Relaxed crystal structures

CaSc5V3 (P63/mcm), relaxed in r2SCAN:
{"group": "P6_3/mcm", "cell": {"a": 8.79, "c": 6.127}, "sites": [["Ca", "2b", 0, 0, 0], ["Sc", "4d", "1/3", "2/3", 0], ["Sc", "6g", 0.3477, 0, 0.25], ["V", "6g", 0.665, 0, 0.25]]}

CaSc5V3 (P4/nmm), relaxed in r2SCAN:
{"group": "P4/nmm", "origin": 2, "cell": {"a": 3.281, "c": 74.968}, "sites": [["V", "2c", 0.25, 0.25, 0.009], ["V", "2c", 0.75, 0.75, 0.0271], ["V", "2c", 0.25, 0.25, 0.0456], ["V", "2c", 0.75, 0.75, 0.0631], ["V", "2c", 0.25, 0.25, 0.0819], ["V", "2c", 0.75, 0.75, 0.0987], ["Sc", "2c", 0.25, 0.25, 0.1228], ["Sc", "2c", 0.75, 0.75, 0.1547], ["Sc", "2c", 0.25, 0.25, 0.1848], ["Sc", "2c", 0.75, 0.75, 0.2149], ["Sc", "2c", 0.25, 0.25, 0.2467], ["Sc", "2c", 0.75, 0.75, 0.2771], ["Sc", "2c", 0.25, 0.25, 0.3075], ["Sc", "2c", 0.75, 0.75, 0.3392], ["Sc", "2c", 0.25, 0.25, 0.3695], ["Sc", "2c", 0.75, 0.75, 0.3986], ["Ca", "2c", 0.25, 0.25, 0.4365], ["Ca", "2c", 0.75, 0.75, 0.4789]]}

CaSc5V3 (P21/c), relaxed in r2SCAN:
{"group": "P2_1/c", "cell": {"a": 83.563, "b": 3.224, "c": 5.975, "beta": 90.2}, "sites": [["Ca", "4e", 0.1554, 0.0778, 0.1368], ["Ca", "4e", 0.1956, 0.5079, 0.3332], ["Sc", "4e", 0.1187, 0.748, 0.3807], ["Sc", "4e", 0.2314, 0.0013, 0.1464], ["Sc", "4e", 0.2623, 0.5005, 0.331], ["Sc", "4e", 0.2942, 0.0002, 0.1474], ["Sc", "4e", 0.3258, 0.5, 0.3331], ["Sc", "4e", 0.3574, 0, 0.1501], ["Sc", "4e", 0.3891, 0, 0.8363], ["Sc", "4e", 0.4208, 0, 0.1535], ["Sc", "4e", 0.4525, 0, 0.8397], ["Sc", "4e", 0.4841, 0, 0.157], ["V", "4e", 0.0089, 0.7501, 0.3754], ["V", "4e", 0.0261, 0.25, 0.6262], ["V", "4e", 0.0433, 0.75, 0.3772], ["V", "4e", 0.0612, 0.2501, 0.6281], ["V", "4e", 0.0785, 0.7499, 0.3789], ["V", "4e", 0.0954, 0.25, 0.6296]]}
